Relaxed point defects in TeK2 (Fm-3m)

Each is one defect in a periodic cell, named by the atoms that it adds and removes. Nearby atoms may have rearranged, and its site needn't be the most stable one. Unless it was free, the lattice is the bulk crystal's, which may come from another functional.

One interstitial H atom (HK32Te16, charge +1), relaxed in r2SCAN:
49
Lattice="-8.1825 8.1825 -8.1825 8.1825 8.1825 -8.1825 -8.1825 -8.1825 -8.1825" pbc="T T T"
H -8.13 8.177 -22.903
K -14.18 2.181 -18.476
K -2.181 2.183 -18.477
K -2.181 14.181 -18.477
K -10.199 2.049 -18.406
K -6.163 2.049 -18.405
K -10.215 6.148 -18.406
K -6.149 6.149 -18.404
K -2.049 6.163 -18.405
K -2.049 10.2 -18.406
Te -12.241 4.122 -16.364
Te -4.12 4.12 -16.363
Te -4.119 12.243 -16.363
K -6.162 2.049 -14.322
K -10.197 2.051 -14.323
K -2.173 2.173 -14.25
K -6.148 6.148 -14.324
K -2.05 6.162 -14.323
K -2.05 10.2 -14.323
K -14.178 2.185 -14.246
K -2.174 14.188 -14.25
Te -12.285 -0.001 -12.304
Te -4.076 0 -12.303
Te 0.001 4.077 -12.304
Te 0.001 12.285 -12.304
Te -8.182 -4.107 -12.243
Te -8.182 4.106 -12.242
Te -4.106 8.182 -12.243
Te 4.108 8.182 -12.242
K -5.999 6.001 -10.292
K -6.131 -2.02 -10.224
K -6.131 2.018 -10.224
K -2.033 2.033 -10.223
K 2.034 2.033 -10.222
K -2.018 6.132 -10.223
K 2.02 6.131 -10.223
Te -8.182 0 -8.182
Te 0.001 -0.001 -8.182
Te -4.059 4.059 -8.182
Te -8.168 8.181 -8.214
Te 0.001 8.182 -8.182
K -6.131 -2.018 -6.141
K -2.032 -2.033 -6.143
K -6.131 2.015 -6.141
K -2.032 2.032 -6.143
K 2.034 2.033 -6.143
K -5.994 5.995 -6.062
K -2.014 6.131 -6.141
K 2.02 6.13 -6.141

One interstitial H atom (HK32Te16, atomic moments summing to 0.5 μB), loosely relaxed in r2SCAN:
49
Lattice="-8.1825 8.1825 -8.1825 8.1825 8.1825 -8.1825 -8.1825 -8.1825 -8.1825" pbc="T T T"
K -10.173 6.187 -22.474
K -6.176 6.179 -22.468
K -6.176 10.184 -22.467
H -8.174 8.181 -22.409
K -10.225 6.137 -18.423
K -6.136 6.137 -18.421
K -6.135 10.226 -18.422
Te -12.288 4.074 -16.36
Te -4.072 4.074 -16.359
Te -8.178 8.18 -16.371
Te -4.07 12.289 -16.359
K -10.228 2.042 -14.324
K -6.133 2.043 -14.325
K -1.99 1.994 -14.291
K -10.228 6.135 -14.33
K -6.134 6.135 -14.33
K -2.041 6.134 -14.325
K -6.134 10.229 -14.33
K -2.041 10.229 -14.325
Te -12.242 -0.003 -12.268
Te -4.119 -0.001 -12.272
Te -8.179 4.075 -12.292
Te 0.005 4.12 -12.27
Te -4.074 8.181 -12.292
Te 0.005 12.243 -12.27
K -10.274 6.089 -10.292
K -6.088 6.089 -10.291
K -6.088 10.275 -10.292
K -10.22 -2.044 -10.224
K -6.14 -2.044 -10.225
K -10.219 2.042 -10.224
K -6.141 2.043 -10.225
K -2.042 2.044 -10.241
K -2.041 6.142 -10.225
K 2.046 6.142 -10.225
K -2.041 10.221 -10.225
K 2.045 10.222 -10.225
Te -8.174 -0.003 -8.183
Te -4.106 4.107 -8.178
Te 0.007 8.18 -8.182
K -6.137 -2.049 -6.142
K -6.137 2.047 -6.142
K -2.045 2.046 -6.147
K -2.046 6.139 -6.143
K 2.05 6.138 -6.142
Te -4.105 -0.001 -4.11
Te 0.003 4.107 -4.11
K -2.091 2.092 -2.109
Te -0.007 0 -0.205

One interstitial H atom (HK72Te36, charge -1), relaxed in r2SCAN:
109
Lattice="0 -8.1825 16.365 16.365 0 8.1825 -8.1825 16.365 0" pbc="T T T"
K 2.05 2.051 2.021
K -2.048 6.142 2.023
K -2.043 10.225 2.042
K -6.154 14.329 2.057
Te 4.07 0.024 4.107
Te 0.007 4.091 4.055
Te -4.088 8.184 4.089
Te 4.057 8.179 4.092
Te -0.004 12.268 4.119
K -2.036 2.045 6.126
K 10.222 2.046 6.121
K 2.029 2.063 6.141
K 6.133 2.054 6.13
K -2.035 6.142 6.132
K 2.026 6.137 6.133
K 6.146 6.158 6.12
K -6.128 10.226 6.15
K 6.127 10.223 6.137
K -2.059 14.33 6.139
K 2.051 14.302 6.147
K 2.014 -2.023 6.164
K -2.061 10.224 6.157
K 2.019 10.208 6.172
Te 8.214 8.216 8.145
Te -0.029 0.035 8.212
Te 8.188 0.002 8.185
Te 4.11 4.117 8.16
Te 12.283 4.063 8.178
Te -0.033 8.158 8.219
Te -4.099 12.303 8.191
Te 4.075 12.253 8.209
K 2.041 -2.019 10.248
K 6.148 -2.048 10.247
K 10.235 -2.049 10.234
K 10.248 2.038 10.233
K 14.345 2.01 10.198
K 2.056 2.056 10.216
K 6.14 2.064 10.219
K 10.249 6.147 10.201
K 2.061 6.157 10.22
K 6.167 6.171 10.204
K -6.139 10.224 10.228
K -2.035 10.234 10.234
K 2.037 10.214 10.249
K 6.164 10.237 10.228
K 10.22 10.23 10.227
K 6.153 14.299 10.219
K -2.205 2.208 10.385
K -2.2 5.989 10.38
Te 8.192 4.102 12.245
Te 0.007 -4.092 12.276
Te 8.209 -4.072 12.296
Te 4.122 0.008 12.282
Te 12.298 -0.023 12.256
H -4.1 4.065 12.28
Te 0.144 4.102 12.261
Te 4.128 8.197 12.272
Te -4.089 8.323 12.277
Te 8.172 12.274 12.307
K -2.215 2.216 14.149
K -5.987 5.977 14.159
K -2.206 5.981 14.161
K 2.047 -6.136 14.328
K -2.036 -2.045 14.32
K 2.047 -2.024 14.314
K 6.175 -2.011 14.344
K 10.253 -2.033 14.335
K 14.313 -2.045 14.344
K 2.044 2.048 14.321
K 10.235 2.039 14.314
K 6.159 2.067 14.325
K 2.048 6.149 14.317
K 6.151 6.131 14.32
K 10.231 6.143 14.321
K -2.043 10.24 14.325
K 2.048 10.203 14.311
K 6.164 10.203 14.344
Te 12.28 4.094 16.22
Te -0.028 0.033 16.332
Te -8.155 8.146 16.33
Te -0.035 8.154 16.334
Te 4.098 -4.054 16.371
Te 12.276 -4.125 16.35
Te 8.22 0.037 16.392
Te 4.09 4.094 16.361
Te 8.209 8.157 16.39
Te -4.099 4.103 16.509
K 10.208 -6.163 18.377
K 6.123 -6.14 18.392
K 10.221 -2.055 18.391
K 14.324 -2.051 18.399
K 2.022 -2.019 18.384
K 6.135 -2.02 18.414
K 6.135 2.04 18.406
K 2.027 2.054 18.404
K 2.02 6.119 18.402
K 6.138 6.138 18.405
K -2.053 6.151 18.419
K 6.141 10.216 18.418
K 10.395 2.212 18.57
K 10.379 5.985 18.561
Te 8.163 -4.106 20.432
Te 12.271 -0.15 20.447
Te 4.063 8.175 20.447
Te 8.036 4.09 20.456
K 10.393 2.21 22.33
K 14.328 -6.157 22.483
K 10.218 -2.053 22.492
K 6.13 6.133 22.511
